Relaxed structures from a DFT study of the etch step (*N)2SiF2 + HF(g) + MeOH(g) → (*N)SiF3 + *NH + CH3OH(g) (HF breaking the Si-N back bond, with MeOH as the proton's relay; once the site has reacted with 1 HF; the site also has a dative bond to *NH2) on β-Si3N4(0001) with 6.0 NH2 and 6.0 NH per nm²

They can include metastable forms, forms that only their symmetry keeps from distorting, and reference structures, such as a clean host or a free molecule. Many lattices were held, and may come from another functional. Learned potentials proposed many of the starting structures, and made any amorphous part.

A slab (1 C, 3 F, 49 H, 68 N, 1 O and 45 Si atoms), relaxed in r2SCAN+rVV10 with the first 60 atoms held:
167
Lattice="13.1581 0 0 -6.5791 11.3953 0 0 0 25" pbc="T T F"
H 10.907 0.976 6
H 6.859 1.361 6
H 1.971 1.461 6
H 4.328 4.775 6
H 0.28 5.159 6
H 8.55 5.26 6
H -2.251 8.573 6
H 6.859 8.958 6
H 1.971 9.058 6
H 4.546 1.866 6.36
H -0.657 2.727 6.36
H 9.269 3.005 6.359
H -2.033 5.664 6.36
H 5.922 6.525 6.36
H 2.689 6.803 6.359
H 4.546 9.463 6.36
H -0.657 10.323 6.36
H -3.89 10.602 6.359
N 8.772 0 7.197
Si 10.487 0.212 7.197
Si 7.731 1.379 7.197
Si 1.52 2.207 7.197
N -0.203 2.392 7.197
N 4.609 2.426 7.197
N 8.752 2.779 7.197
N 2.193 3.798 7.197
Si 3.908 4.011 7.197
Si 1.152 5.177 7.197
Si 8.099 6.006 7.197
N -1.97 6.225 7.197
N 6.376 6.191 7.197
N 2.173 6.577 7.197
N -4.386 7.597 7.197
Si -2.672 7.809 7.197
Si 7.731 8.975 7.197
Si 1.52 9.804 7.197
N -0.203 9.989 7.197
N 4.609 10.023 7.197
N -4.406 10.375 7.197
N 4.386 0 8.649
N 10.985 1.02 8.649
N 1.97 1.372 8.649
N 6.783 1.406 8.649
Si 5.059 1.591 8.649
Si -1.152 2.42 8.649
Si 9.251 3.586 8.649
N -2.193 3.799 8.649
N 4.406 4.818 8.649
N 0.203 5.205 8.649
N 8.549 5.171 8.649
Si -1.52 5.389 8.649
Si 5.427 6.218 8.649
Si 2.672 7.384 8.649
N 4.386 7.597 8.649
N -2.173 8.617 8.649
N 1.97 8.969 8.649
N 6.782 9.003 8.649
Si 5.059 9.188 8.649
Si -1.152 10.017 8.649
Si -3.908 11.183 8.649
N 8.759 0.015 10.114
Si 10.476 0.211 10.098
Si 7.733 1.409 10.105
N -0.224 2.393 10.111
N 4.608 2.418 10.086
N 8.758 2.811 10.104
Si 3.901 4.004 10.108
Si 1.159 5.185 10.12
Si 8.085 5.996 10.099
N -1.949 6.214 10.102
N 6.364 6.183 10.088
N 2.176 6.594 10.097
N 8.778 7.575 10.119
Si -2.667 7.796 10.095
Si 7.735 8.947 10.09
Si 1.508 9.821 10.089
N -0.213 9.987 10.084
N 4.622 10.029 10.092
N -4.348 10.308 10.06
Si 1.515 2.173 10.152
N 2.183 3.785 10.165
Si -3.826 11.171 11.445
N 1.948 1.263 11.534
Si -1.206 2.402 11.528
Si 5.417 6.227 11.546
Si 2.666 7.442 11.538
N -2.188 8.631 11.543
N 6.786 8.944 11.532
N 1.948 9.007 11.542
Si -1.136 10.001 11.545
N 4.431 -0.001 11.635
N 10.877 1.066 11.551
N 6.783 1.458 11.554
Si 5.063 1.617 11.556
Si 9.245 3.615 11.574
N 4.396 4.831 11.552
N 0.23 5.239 11.595
N 8.554 5.196 11.56
Si -1.492 5.409 11.577
N 4.383 7.611 11.624
Si 5.067 9.198 11.556
N -2.179 3.814 11.693
F 6.486 11.39 12.226
H 0.696 3.077 12.718
N -0.028 2.364 12.904
N 4.522 2.481 12.922
N 6.439 6.236 12.913
N -2.013 6.297 12.942
N -0.168 9.995 12.942
N 4.471 10.034 12.925
Si 10.422 0.23 13.007
Si 7.69 1.395 13.026
N 8.723 2.762 12.963
Si 3.925 4.08 13.038
Si 8.129 6.06 13.002
N 2.153 6.662 12.957
Si -2.673 7.868 13.017
Si 7.68 8.978 13
Si 1.525 9.819 13.018
N -4.505 10.492 12.952
Si 1.054 0.807 13.074
Si 1.13 5.318 13.095
N 8.723 0.027 13.169
N -4.378 7.669 13.151
N 2.225 4.023 13.326
H 3.988 1.857 13.522
H 9.486 2.725 13.639
H -2.417 5.67 13.639
H 2.922 6.602 13.625
H 6.063 6.854 13.632
H 4.004 9.399 13.575
H -0.507 10.692 13.609
H -3.758 10.429 13.652
H -0.507 2.674 13.752
F 2.255 1.425 14.098
H 2.02 3.379 14.081
N 10.874 1.161 14.4
N 6.667 1.303 14.41
N 4.468 4.941 14.436
N 8.697 5.258 14.425
N -2.287 8.804 14.413
N 6.689 8.891 14.398
F 0.308 0.374 14.539
H 5.953 2.011 14.525
N 0.118 5.179 14.469
N 2.089 9.037 14.452
H 6.035 9.654 14.518
H 8.375 4.308 14.563
H 5.458 5.03 14.614
H -1.318 9.018 14.6
H -0.595 5.86 14.672
H 1.766 8.102 14.655
H 11.793 0.951 14.776
H 10.189 1.082 15.142
H 7.116 1.064 15.283
H 3.954 4.723 15.281
H 0.547 4.775 15.293
H 8.613 5.8 15.276
H -2.777 8.527 15.254
H 7.217 8.749 15.251
H 2.087 9.624 15.276
H 1.375 2.016 15.702
H -0.877 2.84 16.226
O 1.217 2.782 16.276
C -0.044 2.619 16.909
H -0.173 1.605 17.305
H -0.084 3.326 17.741

A slab (1 C, 3 F, 49 H, 68 N, 1 O and 45 Si atoms), relaxed in r2SCAN+rVV10 with the first 60 atoms held:
167
Lattice="13.1581 0 0 -6.5791 11.3953 0 0 0 25" pbc="T T F"
H 10.907 0.976 6
H 6.859 1.361 6
H 1.971 1.461 6
H 4.328 4.775 6
H 0.28 5.159 6
H 8.55 5.26 6
H -2.251 8.573 6
H 6.859 8.958 6
H 1.971 9.058 6
H 4.546 1.866 6.36
H -0.657 2.727 6.36
H 9.269 3.005 6.359
H -2.033 5.664 6.36
H 5.922 6.525 6.36
H 2.689 6.803 6.359
H 4.546 9.463 6.36
H -0.657 10.323 6.36
H -3.89 10.602 6.359
N 8.772 0 7.197
Si 10.487 0.212 7.197
Si 7.731 1.379 7.197
Si 1.52 2.207 7.197
N -0.203 2.392 7.197
N 4.609 2.426 7.197
N 8.752 2.779 7.197
N 2.193 3.798 7.197
Si 3.908 4.011 7.197
Si 1.152 5.177 7.197
Si 8.099 6.006 7.197
N -1.97 6.225 7.197
N 6.376 6.191 7.197
N 2.173 6.577 7.197
N -4.386 7.597 7.197
Si -2.672 7.809 7.197
Si 7.731 8.975 7.197
Si 1.52 9.804 7.197
N -0.203 9.989 7.197
N 4.609 10.023 7.197
N -4.406 10.375 7.197
N 4.386 0 8.649
N 10.985 1.02 8.649
N 1.97 1.372 8.649
N 6.783 1.406 8.649
Si 5.059 1.591 8.649
Si -1.152 2.42 8.649
Si 9.251 3.586 8.649
N -2.193 3.799 8.649
N 4.406 4.818 8.649
N 0.203 5.205 8.649
N 8.549 5.171 8.649
Si -1.52 5.389 8.649
Si 5.427 6.218 8.649
Si 2.672 7.384 8.649
N 4.386 7.597 8.649
N -2.173 8.617 8.649
N 1.97 8.969 8.649
N 6.782 9.003 8.649
Si 5.059 9.188 8.649
Si -1.152 10.017 8.649
Si -3.908 11.183 8.649
Si 10.491 0.19 10.091
Si 7.741 1.375 10.096
Si 1.518 2.197 10.135
N -0.214 2.398 10.087
N 4.624 2.419 10.095
N 8.767 2.781 10.097
N 2.195 3.79 10.118
Si 3.911 4.001 10.096
Si 1.166 5.176 10.094
Si 8.087 6.013 10.099
N -1.952 6.22 10.093
N 6.363 6.191 10.091
N 2.172 6.588 10.092
N -4.384 7.6 10.12
Si -2.665 7.805 10.105
Si 7.74 8.991 10.101
Si 1.497 9.799 10.101
N -0.226 9.99 10.099
N 4.623 10.009 10.097
N -4.403 10.4 10.109
N 2.199 11.384 10.116
N 6.81 1.375 11.543
Si -1.197 2.418 11.487
Si 9.239 3.607 11.548
N 4.38 4.833 11.531
Si -1.492 5.395 11.547
Si 5.411 6.209 11.546
N 6.787 8.981 11.546
N 10.992 1 11.553
N 1.917 1.394 11.616
Si 5.098 1.604 11.556
N -2.194 3.808 11.632
N 0.224 5.167 11.552
N 8.541 5.181 11.551
Si 2.661 7.393 11.555
N 4.378 7.598 11.65
N -2.181 8.608 11.559
N 1.942 8.964 11.552
Si 5.077 9.176 11.556
Si -1.183 10.019 11.562
Si -3.929 11.223 11.582
N 4.378 0.025 11.661
N 4.735 2.559 12.924
N 8.749 2.722 12.924
N 6.414 6.184 12.93
N -1.996 6.264 12.922
N 2.161 6.524 12.942
N -0.174 10.009 12.946
N 4.569 10.043 12.946
N -4.471 10.316 12.93
Si 10.447 0.2 12.996
Si 7.717 1.364 13.022
N -0.199 2.404 12.953
Si 3.928 4.055 13.01
Si 1.172 5.14 13.009
Si 8.107 6.005 13.014
Si -2.686 7.826 13.034
Si 7.708 8.933 13.015
Si 1.519 9.796 13.009
N 2.178 11.386 13.134
Si 1.629 2.163 13.227
N 2.221 3.776 13.162
N 8.77 7.585 13.154
H -0.39 3.28 13.481
H -0.706 1.73 13.595
H 2.927 6.469 13.619
H 6.058 6.828 13.637
H 4.113 9.402 13.601
H -0.505 10.693 13.627
H 4.541 1.955 13.714
H -2.292 5.633 13.661
H 9.045 3.182 13.777
H -4.063 10.656 13.789
F 2.764 1.21 13.97
N 11.112 0.985 14.402
N 0.133 5.006 14.381
N 4.28 4.989 14.417
N 6.724 8.832 14.428
N 2.108 8.987 14.417
N 6.8 1.281 14.469
N 8.607 5.165 14.457
N -2.183 8.497 14.532
H 5.253 5.126 14.65
H -0.469 5.787 14.607
H 1.807 8.034 14.571
H -1.238 8.861 14.555
H 6.042 9.557 14.593
H 10.588 1.731 14.842
H 6.203 2.016 14.822
H 7.939 4.505 14.841
F 1.01 2.191 14.912
H -2.806 9.135 15.004
H 11.475 0.363 15.112
H 7.264 0.818 15.239
H 0.57 4.612 15.205
H 3.763 4.688 15.235
H 8.898 5.8 15.191
H 7.201 8.556 15.275
H 2.059 9.531 15.269
H 2.146 2.71 15.901
F 5.163 2.649 16.465
H 4.196 2.807 16.455
O 2.743 3.13 16.572
C 2.271 2.773 17.872
H 2.27 1.687 18.008
H 1.261 3.161 18.033
H 2.947 3.222 18.6

A slab (1 C, 3 F, 49 H, 68 N, 1 O and 45 Si atoms), relaxed in r2SCAN+rVV10 with the first 60 atoms held:
167
Lattice="13.1581 0 0 -6.5791 11.3953 0 0 0 25" pbc="T T F"
H 10.907 0.976 6
H 6.859 1.361 6
H 1.971 1.461 6
H 4.328 4.775 6
H 0.28 5.159 6
H 8.55 5.26 6
H -2.251 8.573 6
H 6.859 8.958 6
H 1.971 9.058 6
H 4.546 1.866 6.36
H -0.657 2.727 6.36
H 9.269 3.005 6.359
H -2.033 5.664 6.36
H 5.922 6.525 6.36
H 2.689 6.803 6.359
H 4.546 9.463 6.36
H -0.657 10.323 6.36
H -3.89 10.602 6.359
N 8.772 0 7.197
Si 10.487 0.212 7.197
Si 7.731 1.379 7.197
Si 1.52 2.207 7.197
N -0.203 2.392 7.197
N 4.609 2.426 7.197
N 8.752 2.779 7.197
N 2.193 3.798 7.197
Si 3.908 4.011 7.197
Si 1.152 5.177 7.197
Si 8.099 6.006 7.197
N -1.97 6.225 7.197
N 6.376 6.191 7.197
N 2.173 6.577 7.197
N -4.386 7.597 7.197
Si -2.672 7.809 7.197
Si 7.731 8.975 7.197
Si 1.52 9.804 7.197
N -0.203 9.989 7.197
N 4.609 10.023 7.197
N -4.406 10.375 7.197
N 4.386 0 8.649
N 10.985 1.02 8.649
N 1.97 1.372 8.649
N 6.783 1.406 8.649
Si 5.059 1.591 8.649
Si -1.152 2.42 8.649
Si 9.251 3.586 8.649
N -2.193 3.799 8.649
N 4.406 4.818 8.649
N 0.203 5.205 8.649
N 8.549 5.171 8.649
Si -1.52 5.389 8.649
Si 5.427 6.218 8.649
Si 2.672 7.384 8.649
N 4.386 7.597 8.649
N -2.173 8.617 8.649
N 1.97 8.969 8.649
N 6.782 9.003 8.649
Si 5.059 9.188 8.649
Si -1.152 10.017 8.649
Si -3.908 11.183 8.649
Si 10.491 0.19 10.091
Si 7.741 1.374 10.096
Si 1.518 2.197 10.136
N -0.214 2.398 10.085
N 4.624 2.419 10.095
N 8.766 2.781 10.097
N 2.196 3.79 10.119
Si 3.911 4.001 10.096
Si 1.166 5.176 10.095
Si 8.087 6.013 10.099
N -1.951 6.22 10.093
N 6.363 6.192 10.091
N 2.173 6.589 10.093
N -4.384 7.6 10.121
Si -2.665 7.806 10.105
Si 7.74 8.991 10.101
Si 1.497 9.798 10.101
N -0.226 9.989 10.099
N 4.623 10.009 10.097
N -4.403 10.401 10.109
N 2.199 11.384 10.117
N 6.81 1.374 11.543
Si -1.198 2.418 11.485
Si 9.238 3.607 11.548
N 4.381 4.835 11.531
Si -1.492 5.395 11.546
Si 5.411 6.213 11.545
N 6.787 8.983 11.547
N 10.99 1 11.551
N 1.917 1.394 11.618
Si 5.097 1.602 11.554
N -2.195 3.809 11.63
N 0.225 5.167 11.553
N 8.539 5.181 11.551
Si 2.659 7.393 11.557
N -2.18 8.608 11.559
N 1.941 8.964 11.554
Si 5.077 9.177 11.556
Si -1.182 10.018 11.562
Si -3.929 11.223 11.582
N 4.378 0.023 11.659
N 4.377 7.6 11.651
N -0.201 2.407 12.947
N 4.731 2.554 12.921
N 8.748 2.722 12.924
N 6.415 6.197 12.928
N -1.997 6.263 12.92
N 2.159 6.522 12.945
N -0.174 10.01 12.947
N 4.568 10.044 12.946
N -4.469 10.316 12.93
Si 10.447 0.202 12.997
Si 7.716 1.365 13.023
Si 3.928 4.052 13.006
Si 1.171 5.137 13.011
Si 8.107 6.007 13.013
Si -2.685 7.826 13.035
Si 7.709 8.935 13.016
Si 1.518 9.797 13.011
N 2.177 11.387 13.135
Si 1.628 2.162 13.232
N 2.222 3.774 13.167
N 8.771 7.586 13.155
H -0.394 3.285 13.47
H -0.708 1.734 13.59
H 2.921 6.467 13.627
H 6.071 6.859 13.624
H 4.113 9.404 13.602
H -0.506 10.693 13.628
H 4.539 1.952 13.712
H -2.294 5.633 13.66
H 9.046 3.181 13.777
H -4.042 10.64 13.787
F 2.766 1.209 13.976
N 11.115 0.989 14.4
N 0.124 4.995 14.376
N 4.304 4.985 14.412
N 6.722 8.832 14.426
N 2.108 8.988 14.418
N 6.797 1.284 14.469
N 8.603 5.165 14.457
N -2.182 8.496 14.532
H 5.291 5.156 14.558
H -0.479 5.769 14.617
H 1.805 8.037 14.575
H -1.241 8.867 14.561
H 6.04 9.556 14.59
H 10.601 1.739 14.841
H 6.206 2.025 14.819
H 7.934 4.504 14.836
F 1.001 2.183 14.904
H -2.812 9.111 15.025
H 11.492 0.372 15.107
H 7.267 0.83 15.242
H 0.521 4.542 15.188
H 8.887 5.8 15.193
H 3.926 4.563 15.253
H 7.199 8.559 15.275
H 2.066 9.534 15.269
H 2.181 2.158 16.029
F 5.144 2.732 16.426
H 4.189 2.514 16.545
O 2.759 2.344 16.808
H 2.215 4.368 16.798
C 2.241 3.497 17.466
H 1.232 3.306 17.842
H 2.899 3.721 18.306

A slab (1 C, 3 F, 49 H, 68 N, 1 O and 45 Si atoms), relaxed in r2SCAN+rVV10 with the first 60 atoms held:
167
Lattice="13.1581 0 0 -6.5791 11.3953 0 0 0 25" pbc="T T F"
H 10.907 0.976 6
H 6.859 1.361 6
H 1.971 1.461 6
H 4.328 4.775 6
H 0.28 5.159 6
H 8.55 5.26 6
H -2.251 8.573 6
H 6.859 8.958 6
H 1.971 9.058 6
H 4.546 1.866 6.36
H -0.657 2.727 6.36
H 9.269 3.005 6.359
H -2.033 5.664 6.36
H 5.922 6.525 6.36
H 2.689 6.803 6.359
H 4.546 9.463 6.36
H -0.657 10.323 6.36
H -3.89 10.602 6.359
N 8.772 0 7.197
Si 10.487 0.212 7.197
Si 7.731 1.379 7.197
Si 1.52 2.207 7.197
N -0.203 2.392 7.197
N 4.609 2.426 7.197
N 8.752 2.779 7.197
N 2.193 3.798 7.197
Si 3.908 4.011 7.197
Si 1.152 5.177 7.197
Si 8.099 6.006 7.197
N -1.97 6.225 7.197
N 6.376 6.191 7.197
N 2.173 6.577 7.197
N -4.386 7.597 7.197
Si -2.672 7.809 7.197
Si 7.731 8.975 7.197
Si 1.52 9.804 7.197
N -0.203 9.989 7.197
N 4.609 10.023 7.197
N -4.406 10.375 7.197
N 4.386 0 8.649
N 10.985 1.02 8.649
N 1.97 1.372 8.649
N 6.783 1.406 8.649
Si 5.059 1.591 8.649
Si -1.152 2.42 8.649
Si 9.251 3.586 8.649
N -2.193 3.799 8.649
N 4.406 4.818 8.649
N 0.203 5.205 8.649
N 8.549 5.171 8.649
Si -1.52 5.389 8.649
Si 5.427 6.218 8.649
Si 2.672 7.384 8.649
N 4.386 7.597 8.649
N -2.173 8.617 8.649
N 1.97 8.969 8.649
N 6.782 9.003 8.649
Si 5.059 9.188 8.649
Si -1.152 10.017 8.649
Si -3.908 11.183 8.649
Si 10.493 0.19 10.092
Si 7.745 1.372 10.092
Si 1.515 2.193 10.14
N -0.216 2.399 10.083
N 4.626 2.423 10.092
N 8.766 2.78 10.097
N 2.194 3.788 10.12
Si 3.908 4.003 10.096
Si 1.165 5.174 10.095
Si 8.086 6.013 10.1
N -1.947 6.223 10.094
N 6.361 6.19 10.093
N 2.172 6.588 10.093
N -4.383 7.6 10.119
Si -2.665 7.806 10.105
Si 7.74 8.99 10.101
Si 1.497 9.797 10.101
N -0.225 9.989 10.099
N 4.624 10.009 10.098
N -4.401 10.399 10.11
N 2.202 11.381 10.115
N 6.813 1.363 11.536
Si 5.104 1.605 11.546
Si -1.201 2.425 11.482
Si 9.238 3.609 11.548
N 4.373 4.838 11.532
Si -1.49 5.397 11.547
Si 5.411 6.209 11.549
N 6.786 8.978 11.545
N 10.988 1.004 11.552
N 1.91 1.388 11.622
N -2.198 3.815 11.622
N 0.227 5.164 11.556
N 8.538 5.183 11.554
Si 2.66 7.39 11.557
N -2.181 8.611 11.559
N 1.941 8.962 11.555
Si 5.077 9.177 11.557
Si -1.182 10.021 11.56
Si -3.928 11.224 11.583
N 4.381 0.028 11.655
N 4.377 7.599 11.656
N -0.203 2.425 12.933
N 4.771 2.574 12.912
N 8.752 2.724 12.925
N 6.412 6.178 12.935
N -1.99 6.267 12.925
N 2.16 6.515 12.944
N -0.173 10.016 12.946
N 4.574 10.049 12.948
N -4.471 10.316 12.931
Si 10.453 0.207 13.003
Si 7.724 1.366 13.009
Si 3.928 4.048 13.008
Si 1.179 5.123 13.012
Si 8.106 6.005 13.019
Si -2.688 7.827 13.032
Si 7.708 8.933 13.014
Si 1.52 9.799 13.009
N 8.769 7.587 13.145
N 2.18 11.387 13.136
N 2.228 3.76 13.178
Si 1.633 2.136 13.256
H -0.393 3.299 13.458
H -0.703 1.756 13.574
H 2.924 6.476 13.622
H 6.056 6.821 13.642
H 4.127 9.409 13.608
H -0.513 10.689 13.633
H 4.588 1.953 13.69
H -2.283 5.633 13.663
H 8.975 3.235 13.775
H -4.096 10.682 13.795
F 2.853 1.202 13.928
N 11.102 0.997 14.406
N 0.144 4.989 14.388
N 4.298 4.961 14.428
N 6.727 8.832 14.429
N 2.102 8.986 14.418
N 6.791 1.322 14.468
N 8.605 5.171 14.463
N -2.183 8.498 14.534
H -1.228 8.837 14.544
H -0.46 5.76 14.635
H 1.79 8.035 14.568
H 6.054 9.563 14.603
H 6.36 2.194 14.749
H 5.267 5.106 14.673
H 10.585 1.745 14.847
F 1.017 2.04 14.849
H 7.902 4.595 14.916
H -2.784 9.191 14.959
H 11.552 0.418 15.101
H 7.34 0.971 15.245
H 0.545 4.531 15.196
H 3.748 4.724 15.243
H 8.983 5.804 15.159
H 7.207 8.544 15.27
H 2.054 9.531 15.269
H 3.699 2.384 15.684
F 6.594 3.757 16.43
C 3.66 2.252 16.76
H 5.703 3.647 16.796
H 4.192 1.335 17.031
H 2.612 2.194 17.056
O 4.291 3.414 17.345
H 4.256 3.342 18.303

A slab (1 C, 3 F, 49 H, 68 N, 1 O and 45 Si atoms), relaxed in r2SCAN+rVV10 with the first 60 atoms held:
167
Lattice="13.1581 0 0 -6.5791 11.3953 0 0 0 25" pbc="T T F"
H 10.907 0.976 6
H 6.859 1.361 6
H 1.971 1.461 6
H 4.328 4.775 6
H 0.28 5.159 6
H 8.55 5.26 6
H -2.251 8.573 6
H 6.859 8.958 6
H 1.971 9.058 6
H 4.546 1.866 6.36
H -0.657 2.727 6.36
H 9.269 3.005 6.359
H -2.033 5.664 6.36
H 5.922 6.525 6.36
H 2.689 6.803 6.359
H 4.546 9.463 6.36
H -0.657 10.323 6.36
H -3.89 10.602 6.359
N 8.772 0 7.197
Si 10.487 0.212 7.197
Si 7.731 1.379 7.197
Si 1.52 2.207 7.197
N -0.203 2.392 7.197
N 4.609 2.426 7.197
N 8.752 2.779 7.197
N 2.193 3.798 7.197
Si 3.908 4.011 7.197
Si 1.152 5.177 7.197
Si 8.099 6.006 7.197
N -1.97 6.225 7.197
N 6.376 6.191 7.197
N 2.173 6.577 7.197
N -4.386 7.597 7.197
Si -2.672 7.809 7.197
Si 7.731 8.975 7.197
Si 1.52 9.804 7.197
N -0.203 9.989 7.197
N 4.609 10.023 7.197
N -4.406 10.375 7.197
N 4.386 0 8.649
N 10.985 1.02 8.649
N 1.97 1.372 8.649
N 6.783 1.406 8.649
Si 5.059 1.591 8.649
Si -1.152 2.42 8.649
Si 9.251 3.586 8.649
N -2.193 3.799 8.649
N 4.406 4.818 8.649
N 0.203 5.205 8.649
N 8.549 5.171 8.649
Si -1.52 5.389 8.649
Si 5.427 6.218 8.649
Si 2.672 7.384 8.649
N 4.386 7.597 8.649
N -2.173 8.617 8.649
N 1.97 8.969 8.649
N 6.782 9.003 8.649
Si 5.059 9.188 8.649
Si -1.152 10.017 8.649
Si -3.908 11.183 8.649
Si 10.491 0.19 10.091
Si 7.742 1.374 10.097
Si 1.518 2.197 10.135
N -0.214 2.399 10.085
N 4.624 2.42 10.095
N 8.767 2.781 10.096
N 2.196 3.79 10.121
Si 3.911 4.002 10.097
Si 1.166 5.176 10.095
Si 8.087 6.014 10.098
N -1.951 6.22 10.094
N 6.363 6.193 10.09
N 2.172 6.589 10.094
N -4.383 7.6 10.121
Si -2.664 7.805 10.106
Si 7.74 8.991 10.101
Si 1.497 9.798 10.101
N -0.226 9.989 10.099
N 4.624 10.01 10.097
N -4.402 10.4 10.108
N 2.2 11.384 10.117
N 6.811 1.375 11.543
Si -1.199 2.421 11.483
Si 9.238 3.607 11.547
N 4.38 4.836 11.532
Si -1.491 5.395 11.547
Si 5.411 6.213 11.544
N 6.788 8.983 11.547
N 10.992 1.001 11.552
N 1.915 1.391 11.615
Si 5.098 1.603 11.555
N -2.196 3.81 11.629
N 0.225 5.166 11.554
N 8.538 5.181 11.551
Si 2.66 7.392 11.558
N -2.18 8.608 11.561
N 1.942 8.964 11.554
Si 5.077 9.178 11.556
Si -1.181 10.018 11.562
Si -3.928 11.222 11.58
N 4.379 0.023 11.659
N 4.377 7.601 11.65
N -0.2 2.413 12.943
N 4.737 2.558 12.921
N 8.749 2.722 12.923
N 6.414 6.199 12.927
N -1.996 6.262 12.922
N 2.162 6.52 12.945
N -0.172 10.01 12.946
N 4.572 10.046 12.947
N -4.468 10.316 12.929
Si 10.449 0.203 12.999
Si 7.717 1.365 13.022
Si 3.929 4.052 13.009
Si 1.175 5.135 13.012
Si 8.106 6.007 13.013
Si -2.684 7.825 13.037
Si 7.71 8.935 13.016
Si 1.52 9.797 13.011
N 2.18 11.387 13.135
Si 1.629 2.157 13.227
N 2.223 3.77 13.169
N 8.771 7.586 13.157
H -0.39 3.291 13.467
H -0.708 1.744 13.586
H 2.922 6.464 13.628
H 6.072 6.864 13.622
H 4.114 9.405 13.601
H -0.503 10.694 13.627
H 4.546 1.96 13.716
H -2.297 5.632 13.661
H 9.062 3.172 13.776
H -4.032 10.633 13.783
F 2.779 1.208 13.965
N 11.112 0.99 14.403
N 0.131 4.992 14.38
N 4.302 4.986 14.416
N 6.723 8.835 14.427
N 2.111 8.989 14.418
N 6.803 1.281 14.471
H 5.287 5.173 14.549
N 8.6 5.163 14.455
N -2.18 8.497 14.533
H -0.474 5.765 14.62
H 1.814 8.035 14.578
H -1.235 8.86 14.558
H 6.037 9.558 14.584
H 6.184 2 14.819
H 7.937 4.487 14.818
H 10.589 1.727 14.856
F 0.994 2.141 14.893
H -2.803 9.121 15.024
H 11.52 0.382 15.1
H 7.268 0.819 15.241
H 0.544 4.556 15.193
H 8.858 5.8 15.2
H 3.944 4.541 15.255
H 7.206 8.577 15.277
H 2.077 9.534 15.269
H 2.118 1.806 16.023
F 4.92 2.616 16.32
H 4.023 2.237 16.507
O 2.673 1.814 16.839
H 2.069 3.768 17.286
C 2.09 2.765 17.73
H 1.071 2.468 17.993
H 2.702 2.791 18.631

A slab (3 F, 45 H, 68 N and 45 Si atoms), relaxed in r2SCAN+rVV10 with the first 60 atoms held:
161
Lattice="13.1581 0 0 -6.5791 11.3953 0 0 0 25" pbc="T T F"
H 10.907 0.976 6
H 6.859 1.361 6
H 1.971 1.461 6
H 4.328 4.775 6
H 0.28 5.159 6
H 8.55 5.26 6
H -2.251 8.573 6
H 6.859 8.958 6
H 1.971 9.058 6
H 4.546 1.866 6.36
H -0.657 2.727 6.36
H 9.269 3.005 6.359
H -2.033 5.664 6.36
H 5.922 6.525 6.36
H 2.689 6.803 6.359
H 4.546 9.463 6.36
H -0.657 10.323 6.36
H -3.89 10.602 6.359
N 8.772 0 7.197
Si 10.487 0.212 7.197
Si 7.731 1.379 7.197
Si 1.52 2.207 7.197
N -0.203 2.392 7.197
N 4.609 2.426 7.197
N 8.752 2.779 7.197
N 2.193 3.798 7.197
Si 3.908 4.011 7.197
Si 1.152 5.177 7.197
Si 8.099 6.006 7.197
N -1.97 6.225 7.197
N 6.376 6.191 7.197
N 2.173 6.577 7.197
N -4.386 7.597 7.197
Si -2.672 7.809 7.197
Si 7.731 8.975 7.197
Si 1.52 9.804 7.197
N -0.203 9.989 7.197
N 4.609 10.023 7.197
N -4.406 10.375 7.197
N 4.386 0 8.649
N 10.985 1.02 8.649
N 1.97 1.372 8.649
N 6.783 1.406 8.649
Si 5.059 1.591 8.649
Si -1.152 2.42 8.649
Si 9.251 3.586 8.649
N -2.193 3.799 8.649
N 4.406 4.818 8.649
N 0.203 5.205 8.649
N 8.549 5.171 8.649
Si -1.52 5.389 8.649
Si 5.427 6.218 8.649
Si 2.672 7.384 8.649
N 4.386 7.597 8.649
N -2.173 8.617 8.649
N 1.97 8.969 8.649
N 6.782 9.003 8.649
Si 5.059 9.188 8.649
Si -1.152 10.017 8.649
Si -3.908 11.183 8.649
N 8.791 0.006 10.146
Si 10.515 0.205 10.118
Si 7.745 1.388 10.099
Si 1.51 2.203 10.101
N -0.217 2.397 10.12
N 4.635 2.426 10.087
N 8.764 2.789 10.094
N 2.189 3.792 10.148
Si 3.911 4.001 10.109
Si 1.156 5.185 10.108
Si 8.07 6.001 10.101
N -1.96 6.228 10.077
N 6.342 6.16 10.106
N 2.174 6.588 10.089
N 8.764 7.585 10.112
Si -2.678 7.806 10.096
Si 7.735 8.973 10.097
Si 1.516 9.807 10.103
N -0.207 9.987 10.089
N 4.626 10.013 10.097
N -4.39 10.364 10.09
N 2.017 1.339 11.489
Si 5.094 1.59 11.538
Si 9.231 3.618 11.547
Si -1.517 5.419 11.535
Si 2.677 7.398 11.542
N -2.191 8.618 11.542
N 6.794 8.988 11.543
Si 5.086 9.163 11.546
Si -3.872 11.156 11.543
N 4.421 0.001 11.624
N 11.041 1.003 11.603
N 6.811 1.428 11.558
Si -1.176 2.454 11.56
N 10.946 3.829 11.604
N 4.344 4.791 11.59
N 0.205 5.212 11.562
N 8.512 5.177 11.554
Si 5.393 6.174 11.574
N 4.389 7.585 11.634
N 1.961 8.971 11.553
Si -1.154 9.996 11.551
H 2.572 1.985 12.048
N 4.499 2.446 12.888
N 8.761 2.726 12.928
N -2.048 6.282 12.894
N 2.207 6.507 12.912
N -0.147 10.003 12.932
N 4.568 10.019 12.929
N -4.368 10.308 12.936
Si 10.478 0.18 13.039
Si 7.731 1.366 13.022
Si 1.12 5.21 13.047
Si 8.104 6.019 13.016
N 6.403 6.187 12.953
Si -2.708 7.85 13.025
Si 7.723 8.975 13.013
Si 1.543 9.795 13.021
Si 3.793 3.998 13.061
N 8.75 7.607 13.132
N 8.773 -0.001 13.183
N -0.379 2.68 13.175
N 2.061 3.773 13.328
H -0.617 3.647 13.445
H 4.22 1.811 13.628
H -2.379 5.657 13.627
H 2.942 6.484 13.619
H 6.062 6.859 13.642
H 4.174 9.379 13.62
H -0.509 10.652 13.629
H 9.377 2.906 13.712
H -4.458 10.935 13.73
H -1.053 2.153 13.78
Si 1.276 2.393 14.132
F 0.734 0.824 14.166
N 6.726 1.326 14.42
N 8.676 5.207 14.433
N 0.078 5.335 14.402
N 6.746 8.923 14.43
N 2.107 8.964 14.422
N 11.016 0.951 14.501
N 4.297 4.879 14.452
H -0.54 6.126 14.496
N -2.181 8.508 14.521
H -1.2 8.756 14.546
H 6.073 2.079 14.585
H 5.281 5.081 14.561
H 1.785 8.019 14.582
H 6.102 9.685 14.585
H 8.202 4.362 14.719
F 2.707 1.812 14.75
H 11.885 0.622 14.908
H -2.719 9.295 14.862
H 10.323 1.089 15.222
H 8.82 5.823 15.224
H 7.149 1.003 15.279
H 3.867 4.585 15.319
H 0.37 4.94 15.283
H 7.263 8.706 15.272
H 2.098 9.505 15.277
F 0.655 2.91 15.536
